Relaxed structures: P4132 Ta3Al2C(110) on Ama2 Sr2SnS4(010)

1 cell of Ta3Al2C(110) on 1 of Sr2SnS4(010), with [001] along [001]; the film is strained by +3.3% and +0.3% in the plane and −1.0% along its normal. The learned potential PET-MAD placed the film on the substrate, for up to three pairs of terminations. DFT then relaxed up to 6 Å on each side of the interface, with the rest of the substrate held and the rest of the film rigid, and the same atoms of each slab alone.

The interface (24 Al, 12 C, 32 S, 8 Sn, 16 Sr and 36 Ta atoms), relaxed in r2SCAN+rVV10:
128
Lattice="7.2748 0 0 0 9.9942 0 0 0 48" pbc="T T F"
Sr 0.208 0.11 6.69
S 1.167 7.399 6.736
S 5.874 2.491 6.807
Sr 3.696 7.238 8.217
S 2.452 0.713 8.405
Sn 4.101 2.502 8.383
S 2.704 4.449 8.442
S 5.862 9.205 8.85
Sn 0.107 7.332 8.909
S 5.97 5.468 9.151
Sr 0.353 2.994 9.327
S 5.095 2.353 10.591
S 1.844 7.452 10.591
Sr 3.781 4.912 11.335
Sr 3.577 9.965 11.251
S 1.905 2.499 11.903
S 4.982 7.496 11.991
Sr 0.284 7.496 13.235
S 6.074 0.548 13.605
Sn 0.196 2.499 13.575
S 6.074 4.449 13.605
S 2.436 5.546 14.098
Sn 3.834 7.496 14.128
S 2.436 9.446 14.098
Sr 3.922 2.499 14.468
S 1.344 2.499 15.713
S 5.542 7.496 15.8
Sr 7.27 0 16.433
Sr 7.27 4.997 16.433
S 5.542 2.499 17.067
S 1.344 7.496 17.154
Sr 3.922 7.496 18.399
Sn 3.834 2.499 18.738
S 2.436 0.548 18.768
S 2.436 4.449 18.768
S 6.074 5.546 19.262
Sn 0.196 7.496 19.292
S 6.074 9.446 19.262
Sr 0.284 2.499 19.631
S 4.982 2.499 20.876
S 1.905 7.496 20.963
Sr 3.832 9.828 21.508
Sr 3.491 5.032 21.749
S 1.427 1.363 22.296
S 4.784 7.375 22.911
Sn 6.666 2.625 23.345
Sr 0.198 8.597 23.376
S 1.403 5.877 23.932
S 5.394 0.63 23.962
S 4.5 4.318 24.579
Sr 2.967 1.956 24.738
Sn 3.507 6.617 24.969
S 2.231 9.259 25.529
Sr 6.884 5.034 26.02
S 0.336 2.205 26.367
S 5.966 7.928 26.871
Ta 3.536 8.241 27.498
Ta 1.326 0.249 27.594
Al 2.832 5.6 27.745
Al 2.059 3.066 27.771
Al 3.911 1.209 28.269
Al 1.026 7.386 28.384
C 6.069 4.372 28.559
Ta 6.667 2.273 28.749
Ta 5.531 6.429 28.87
Ta 6.108 9.323 29.045
Ta 4.231 3.847 29.478
Ta 0.689 4.804 29.541
C 4.242 8.13 29.517
C 0.592 0.566 29.567
Ta 2.414 9.302 30.014
Ta 1.834 2.213 30.366
Ta 3.06 6.425 30.419
Al 4.66 1.296 30.762
C 2.456 4.311 30.779
Al 0.219 7.362 30.814
Al 6.484 3.075 31.5
Al 5.675 5.59 31.518
Ta 0.035 0.181 31.623
Ta 4.883 8.479 31.589
Ta 3.686 3.496 32.398
Ta 1.224 5.163 32.4
Al 2.862 0.588 32.544
Al 2.048 8.07 32.557
Al 1.046 2.368 33.238
Al 3.86 6.296 33.245
C 6.089 9.329 33.275
Ta 5.507 1.434 33.66
Ta 6.673 7.232 33.662
Ta 6.09 4.334 34.04
C 4.274 3.096 34.484
C 0.634 5.566 34.485
Ta 4.275 8.874 34.486
Ta 0.634 9.783 34.483
Ta 2.454 4.33 34.928
Ta 3.038 1.433 35.306
Ta 1.871 7.225 35.309
Al 0.227 2.366 35.725
Al 4.683 6.292 35.728
C 2.453 9.328 35.692
Al 5.685 0.594 36.418
Al 6.494 8.073 36.417
Ta 4.845 3.499 36.569
Ta 0.066 5.158 36.571
Ta 1.231 0.18 37.341
Ta 3.675 8.482 37.342
Al 2.054 3.056 37.441
Al 2.851 5.604 37.442
Al 3.905 1.306 38.224
C 6.089 4.332 38.183
Al 1 7.354 38.221
Ta 6.699 2.252 38.519
Ta 5.479 6.414 38.525
Ta 6.093 9.329 38.887
C 0.587 0.541 39.384
C 4.318 8.127 39.389
Ta 4.412 3.863 39.547
Ta 0.491 4.796 39.545
Ta 2.447 9.328 39.867
Ta 1.838 2.247 40.098
Ta 3.069 6.412 40.095
C 2.455 4.33 40.215
Al 4.572 1.222 40.837
Al 0.335 7.434 40.829
Ta 7.198 0.261 41.301
Al 6.581 2.992 41.329
Al 5.604 5.665 41.329
Ta 4.99 8.398 41.302

The strained slab of P4132 Ta3Al2C(110) alone (24 Al, 12 C and 36 Ta atoms), relaxed in r2SCAN+rVV10:
72
Lattice="7.2748 0 0 0 9.9942 0 0 0 26.88" pbc="T T F"
Ta 1.364 0.255 6.622
Al 2.002 3.007 6.582
Al 2.923 5.683 6.582
Ta 3.561 8.435 6.623
Al 3.983 1.223 7.096
Al 0.942 7.467 7.096
C 6.1 4.345 7.664
Ta 6.716 2.252 7.804
Ta 5.484 6.439 7.805
Ta 6.1 9.342 8.019
Ta 4.184 3.862 8.405
Ta 0.74 4.829 8.406
C 0.68 0.542 8.533
C 4.245 8.148 8.533
Ta 2.462 9.342 9.046
Ta 1.831 2.274 9.37
Ta 3.094 6.417 9.372
Al 4.669 1.325 9.701
C 2.463 4.345 9.712
Al 0.256 7.366 9.701
Al 6.498 3.091 10.452
Al 5.701 5.602 10.454
Ta 0.035 0.215 10.576
Ta 4.89 8.475 10.576
Ta 3.707 3.529 11.34
Ta 1.218 5.162 11.34
Al 2.883 0.611 11.517
Al 2.043 8.078 11.518
Al 1.056 2.382 12.191
Al 3.87 6.31 12.198
C 6.099 9.343 12.228
Ta 5.516 1.448 12.613
Ta 6.683 7.246 12.615
Ta 6.1 4.348 12.993
C 4.284 3.11 13.437
C 0.644 5.58 13.438
Ta 4.285 8.887 13.44
Ta 0.644 9.797 13.436
Ta 2.464 4.343 13.881
Ta 3.048 1.446 14.259
Ta 1.881 7.239 14.262
C 2.463 9.342 14.645
Al 0.237 2.38 14.678
Al 4.693 6.306 14.681
Al 5.694 0.608 15.371
Al 6.503 8.087 15.37
Ta 4.855 3.513 15.522
Ta 0.076 5.172 15.524
Ta 1.241 0.194 16.294
Ta 3.685 8.496 16.295
Al 2.064 3.07 16.394
Al 2.861 5.618 16.395
C 6.099 4.346 17.136
Al 3.915 1.32 17.177
Al 1.009 7.368 17.175
Ta 6.709 2.266 17.472
Ta 5.489 6.428 17.478
Ta 6.103 9.342 17.84
C 0.597 0.555 18.337
C 4.328 8.141 18.342
Ta 4.422 3.877 18.5
Ta 0.501 4.81 18.498
Ta 2.457 9.341 18.82
Ta 3.079 6.425 19.048
Ta 1.848 2.26 19.051
C 2.465 4.344 19.168
Al 4.581 1.236 19.79
Al 0.345 7.447 19.782
Ta 7.208 0.275 20.254
Al 6.591 3.006 20.282
Al 5.614 5.679 20.282
Ta 5 8.412 20.255

The interface (24 Al, 12 C, 32 S, 8 Sn, 16 Sr and 36 Ta atoms), relaxed in r2SCAN+rVV10:
128
Lattice="7.2748 0 0 0 9.9942 0 0 0 48" pbc="T T F"
Sr 0.208 0.11 6.551
S 1.167 7.399 6.598
S 5.874 2.491 6.668
Sr 3.696 7.238 8.078
Sn 4.101 2.502 8.245
S 2.452 0.713 8.267
S 2.704 4.449 8.304
S 5.862 9.205 8.711
Sn 0.107 7.332 8.77
S 5.97 5.468 9.012
Sr 0.353 2.994 9.189
S 5.095 2.353 10.453
S 1.844 7.452 10.452
Sr 3.577 9.965 11.113
Sr 3.781 4.912 11.196
S 1.905 2.499 11.765
S 4.982 7.496 11.852
Sr 0.284 7.496 13.097
Sn 0.196 2.499 13.436
S 6.074 0.548 13.467
S 6.074 4.449 13.467
S 2.436 5.546 13.96
Sn 3.834 7.496 13.99
S 2.436 9.446 13.96
Sr 3.922 2.499 14.329
S 1.344 2.499 15.574
S 5.542 7.496 15.662
Sr 7.27 0 16.295
Sr 7.27 4.997 16.295
S 5.542 2.499 16.928
S 1.344 7.496 17.016
Sr 3.922 7.496 18.26
S 2.436 0.548 18.63
Sn 3.834 2.499 18.6
S 2.436 4.449 18.63
S 6.074 5.546 19.123
S 6.074 9.446 19.123
Sn 0.196 7.496 19.153
Sr 0.284 2.499 19.493
S 4.982 2.499 20.738
S 1.905 7.496 20.825
Sr 3.882 5.178 21.283
Sr 3.836 9.85 21.332
S 1.269 1.299 22.192
S 5.069 7.44 22.549
Sr 0.334 8.606 23.275
S 5.604 4.208 23.593
S 2.042 5.534 23.673
S 5.224 0.47 23.948
Sr 3.22 2.591 24.001
Sn 6.962 2.136 24.221
Sn 4.114 6.449 24.748
Sr 7.273 5.275 25.725
S 3.012 8.748 25.841
S 1.968 3.247 26.526
S 6.739 8.322 26.625
Al 3.185 5.162 27.447
Al 3.692 2.238 27.713
Ta 4.491 9.294 27.734
Ta 1.903 7.838 27.791
Ta 0.783 2.578 28.606
Ta 5.646 4.35 28.696
Al 6.373 7.173 28.698
Al 0.039 9.801 28.695
Al 1.014 5.429 29.203
Al 5.517 1.572 29.342
C 3.195 8.606 29.28
Ta 2.601 0.708 29.81
Ta 3.79 6.459 29.773
Ta 3.167 3.562 30.148
Ta 5.024 8.989 30.527
C 1.336 2.347 30.629
C 5.005 4.748 30.63
Ta 1.393 8.085 30.554
Ta 6.835 3.544 31.097
Ta 6.232 6.44 31.445
Ta 0.153 0.635 31.459
Al 4.613 1.576 31.827
Al 1.759 5.52 31.802
C 6.828 8.533 31.78
Al 3.592 7.289 32.518
Al 2.786 9.8 32.528
Ta 1.97 2.701 32.681
Ta 4.406 4.399 32.673
Ta 0.79 7.709 33.445
Ta 5.591 9.384 33.444
Al 6.424 2.291 33.591
Al 7.236 4.802 33.591
Al 0.961 0.516 34.284
C 3.189 3.548 34.314
Al 5.421 6.582 34.277
Ta 3.774 1.451 34.701
Ta 2.607 5.647 34.699
Ta 3.191 8.547 35.08
Ta 1.375 3.093 35.526
Ta 5.009 4.003 35.522
C 1.375 7.31 35.523
C 5.009 9.78 35.524
Ta 6.829 8.543 35.968
Ta 6.246 1.444 36.348
Ta 0.139 5.646 36.345
C 6.83 3.546 36.732
Al 1.8 0.515 36.756
Al 4.584 6.576 36.753
Al 3.58 2.304 37.466
Al 2.8 4.79 37.468
Ta 1.957 7.727 37.596
Ta 4.429 9.353 37.597
Ta 0.795 2.711 38.359
Ta 5.588 4.379 38.359
Al 6.415 7.281 38.463
Al 7.242 9.802 38.464
Al 5.416 1.578 39.169
Al 0.965 5.514 39.171
C 3.189 8.546 39.321
Ta 2.604 0.661 39.627
Ta 3.777 6.437 39.621
Ta 3.189 3.547 40.041
Ta 1.341 8.096 40.418
Ta 5.035 8.986 40.422
C 1.381 2.253 40.531
C 4.994 4.843 40.531
Ta 6.827 3.549 40.777
Ta 0.071 0.65 41.061
Ta 6.311 6.439 41.062
C 6.829 8.546 41.458
Al 4.625 1.52 41.596
Al 1.756 5.573 41.598

The strained slab of P4132 Ta3Al2C(110) alone (24 Al, 12 C and 36 Ta atoms), relaxed in r2SCAN+rVV10:
72
Lattice="7.2748 0 0 0 9.9942 0 0 0 28" pbc="T T F"
Al 3.419 2.28 7.013
Al 2.841 4.856 7.013
Ta 1.917 7.859 7.285
Ta 4.342 9.27 7.285
Ta 0.701 2.664 8.006
Ta 5.557 4.471 8.006
Al 6.291 7.319 8
Al 7.243 9.809 8.001
Al 5.375 1.639 8.633
Al 0.883 5.496 8.633
C 3.129 8.565 8.805
Ta 2.507 0.693 9.132
Ta 3.751 6.443 9.132
Ta 3.129 3.568 9.554
C 1.297 2.373 9.981
C 4.962 4.763 9.982
Ta 1.325 8.098 9.972
Ta 4.934 9.032 9.972
Ta 6.767 3.568 10.443
Ta 0.068 0.667 10.802
Ta 6.191 6.469 10.802
Al 4.545 1.6 11.19
Al 1.714 5.536 11.189
C 6.766 8.565 11.166
Al 3.539 7.308 11.9
Al 2.719 9.824 11.901
Ta 1.903 2.718 12.047
Ta 4.355 4.416 12.047
Ta 0.728 7.728 12.82
Ta 5.53 9.403 12.819
Al 6.363 2.31 12.966
Al 7.175 4.821 12.965
Al 0.899 0.535 13.659
C 3.127 3.567 13.689
Al 5.359 6.601 13.652
Ta 3.712 1.47 14.076
Ta 2.545 5.666 14.074
Ta 3.129 8.566 14.454
Ta 1.314 3.112 14.9
Ta 4.948 4.021 14.897
C 1.313 7.329 14.898
C 4.947 9.799 14.899
Ta 6.767 8.562 15.342
Ta 6.184 1.463 15.722
Ta 0.077 5.665 15.72
Al 1.738 0.534 16.131
C 6.769 3.565 16.107
Al 4.522 6.595 16.128
Al 3.519 2.324 16.841
Al 2.738 4.809 16.842
Ta 1.895 7.747 16.97
Ta 4.367 9.372 16.972
Ta 0.733 2.73 17.734
Ta 5.526 4.398 17.734
Al 6.353 7.3 17.838
Al 7.18 9.821 17.839
Al 5.355 1.597 18.544
Al 0.903 5.534 18.546
C 3.128 8.565 18.696
Ta 2.542 0.68 19.002
Ta 3.716 6.456 18.995
Ta 3.127 3.566 19.416
Ta 1.279 8.115 19.793
Ta 4.974 9.005 19.797
C 1.32 2.272 19.906
C 4.932 4.862 19.906
Ta 6.765 3.568 20.152
Ta 0.009 0.669 20.436
Ta 6.25 6.458 20.437
C 6.768 8.565 20.833
Al 4.564 1.539 20.971
Al 1.695 5.592 20.973

The interface (24 Al, 12 C, 32 S, 8 Sn, 16 Sr and 36 Ta atoms), relaxed in r2SCAN+rVV10:
128
Lattice="7.2748 0 0 0 9.9942 0 0 0 50.4" pbc="T T F"
Sr 0.208 0.11 7.519
S 5.874 2.491 7.636
S 1.167 7.399 7.566
Sr 3.696 7.238 9.046
S 2.452 0.713 9.235
Sn 4.101 2.502 9.212
S 2.704 4.449 9.272
Sn 0.107 7.332 9.738
S 5.862 9.205 9.679
S 5.97 5.468 9.98
Sr 0.353 2.994 10.157
S 5.095 2.353 11.421
S 1.844 7.452 11.42
Sr 3.577 9.965 12.08
Sr 3.781 4.912 12.164
S 1.905 2.499 12.732
S 4.982 7.496 12.82
Sr 0.284 7.496 14.065
S 6.074 0.548 14.434
Sn 0.196 2.499 14.404
S 6.074 4.449 14.434
S 2.436 5.546 14.927
S 2.436 9.446 14.927
Sn 3.834 7.496 14.957
Sr 3.922 2.499 15.297
S 1.344 2.499 16.542
S 5.542 7.496 16.629
Sr 7.27 0 17.263
Sr 7.27 4.997 17.263
S 5.542 2.499 17.896
S 1.344 7.496 17.983
Sr 3.922 7.496 19.228
S 2.436 0.548 19.598
Sn 3.834 2.499 19.568
S 2.436 4.449 19.598
S 6.074 5.546 20.091
Sn 0.196 7.496 20.121
S 6.074 9.446 20.091
Sr 0.284 2.499 20.461
S 4.982 2.499 21.705
S 1.905 7.496 21.793
Sr 3.573 5.02 22.479
Sr 3.808 9.872 22.451
S 1.711 2.448 23.177
S 5.076 7.368 23.308
Sr 0.424 8.142 24.22
Sn 7.117 2.34 24.672
S 5.565 4.16 24.737
S 5.811 0.418 24.804
S 2.221 5.781 25.087
S 2.657 9.514 25.285
Sn 4.06 7.448 25.648
Sr 3.516 2.262 25.651
Sr 7.246 5.33 26.673
S 0.898 2.562 26.983
S 0.043 8.283 27.702
Al 4.67 1.767 29.011
Al 1.861 7.683 28.989
C 6.766 4.811 29.19
Ta 0.108 2.637 29.285
Ta 6.273 6.926 29.554
Ta 6.744 9.764 29.722
C 1.318 1.021 30.045
Ta 4.987 4.309 30.122
C 4.937 8.491 30.092
Ta 1.303 5.174 30.193
Ta 3.195 9.756 30.52
Ta 2.536 2.633 30.937
Ta 3.766 6.853 30.955
C 3.154 4.743 31.259
Al 5.398 1.728 31.422
Al 0.899 7.801 31.395
Al 7.204 3.496 32.097
Al 6.38 6.008 32.128
Ta 0.764 0.592 32.224
Ta 5.564 8.921 32.233
Ta 4.393 3.938 32.988
Ta 1.919 5.582 32.989
Al 3.556 1.003 33.112
Al 2.75 8.503 33.101
Al 1.765 2.785 33.821
Al 4.544 6.725 33.828
C 6.801 9.756 33.855
Ta 6.215 1.858 34.242
Ta 0.108 7.657 34.244
Ta 6.799 4.758 34.623
Ta 1.343 0.214 35.065
C 4.983 3.521 35.066
C 1.343 5.991 35.067
Ta 4.984 9.298 35.069
Ta 3.163 4.754 35.511
Ta 3.747 1.857 35.888
Ta 2.58 7.65 35.891
Al 0.936 2.791 36.307
Al 5.392 6.716 36.31
C 3.162 9.752 36.275
Al 6.393 1.019 37
Al 7.202 8.498 36.999
Ta 5.563 3.92 37.145
Ta 0.768 5.587 37.147
Ta 1.923 0.598 37.912
Ta 4.401 8.912 37.913
Al 2.754 3.494 38.048
Al 3.572 6.016 38.05
Al 4.582 1.726 38.762
C 6.799 4.757 38.806
Al 1.741 7.786 38.758
Ta 0.107 2.675 39.14
Ta 6.217 6.842 39.144
Ta 6.803 9.755 39.518
C 1.323 0.97 39.964
Ta 4.962 4.294 39.995
Ta 1.36 5.219 39.997
C 5.004 8.547 39.967
Ta 3.16 9.751 40.404
Ta 2.562 2.625 40.794
Ta 3.764 6.887 40.799
C 3.162 4.756 41.189
Al 5.405 1.686 41.294
Al 0.918 7.821 41.292
Ta 0.737 0.672 41.932
Ta 5.59 8.831 41.933
Al 0.004 3.508 42.027
Al 6.326 5.996 42.025
Ta 4.391 3.981 42.682
Ta 1.933 5.526 42.685
Al 3.438 1.089 42.942
Al 2.883 8.437 42.934

The strained slab of P4132 Ta3Al2C(110) alone (24 Al, 12 C and 36 Ta atoms), relaxed in r2SCAN+rVV10:
72
Lattice="7.2748 0 0 0 9.9942 0 0 0 28" pbc="T T F"
Al 4.678 1.768 7.042
Al 1.638 7.748 7.042
C 6.795 4.758 7.217
Ta 0.028 2.642 7.581
Ta 6.288 6.875 7.582
Ta 6.795 9.755 7.811
C 1.356 1.038 8.053
C 4.96 8.479 8.053
Ta 4.992 4.314 8.176
Ta 1.324 5.202 8.176
Ta 3.158 9.755 8.522
Ta 2.557 2.647 8.964
Ta 3.759 6.869 8.965
C 3.158 4.758 9.301
Al 5.407 1.725 9.466
Al 0.909 7.792 9.467
Ta 0.751 0.609 10.249
Al 7.205 3.509 10.152
Al 6.386 6.009 10.153
Ta 5.565 8.908 10.249
Ta 4.39 3.94 11.022
Ta 1.927 5.577 11.022
Al 3.555 1.007 11.136
Al 2.762 8.508 11.138
Al 1.77 2.789 11.86
Al 4.547 6.727 11.863
C 6.795 9.756 11.879
Ta 6.212 1.86 12.275
Ta 0.104 7.658 12.277
Ta 6.795 4.76 12.655
Ta 1.339 0.215 13.098
C 4.979 3.523 13.098
C 1.339 5.992 13.099
Ta 4.98 9.3 13.101
Ta 3.159 4.756 13.543
Ta 3.743 1.859 13.92
Ta 2.576 7.651 13.923
Al 0.932 2.793 14.34
Al 5.388 6.718 14.343
C 3.158 9.754 14.307
Al 6.389 1.02 15.032
Al 7.198 8.5 15.031
Ta 5.559 3.921 15.178
Ta 0.764 5.589 15.179
Ta 1.919 0.6 15.945
Ta 4.397 8.914 15.945
Al 2.75 3.495 16.08
Al 3.568 6.017 16.082
Al 4.579 1.728 16.794
C 6.795 4.759 16.838
Al 1.737 7.787 16.791
Ta 0.103 2.676 17.172
Ta 6.213 6.843 17.176
Ta 6.799 9.756 17.55
C 1.319 0.972 17.996
Ta 4.958 4.296 18.028
Ta 1.356 5.22 18.029
C 5 8.549 17.999
Ta 3.156 9.752 18.436
Ta 2.558 2.626 18.826
Ta 3.76 6.889 18.831
C 3.158 4.758 19.221
Al 5.401 1.688 19.326
Al 0.914 7.823 19.324
Ta 0.733 0.674 19.964
Ta 5.586 8.833 19.965
Al 0.001 3.51 20.059
Al 6.322 5.997 20.058
Ta 4.387 3.982 20.715
Ta 1.929 5.528 20.717
Al 3.434 1.091 20.974
Al 2.879 8.439 20.966
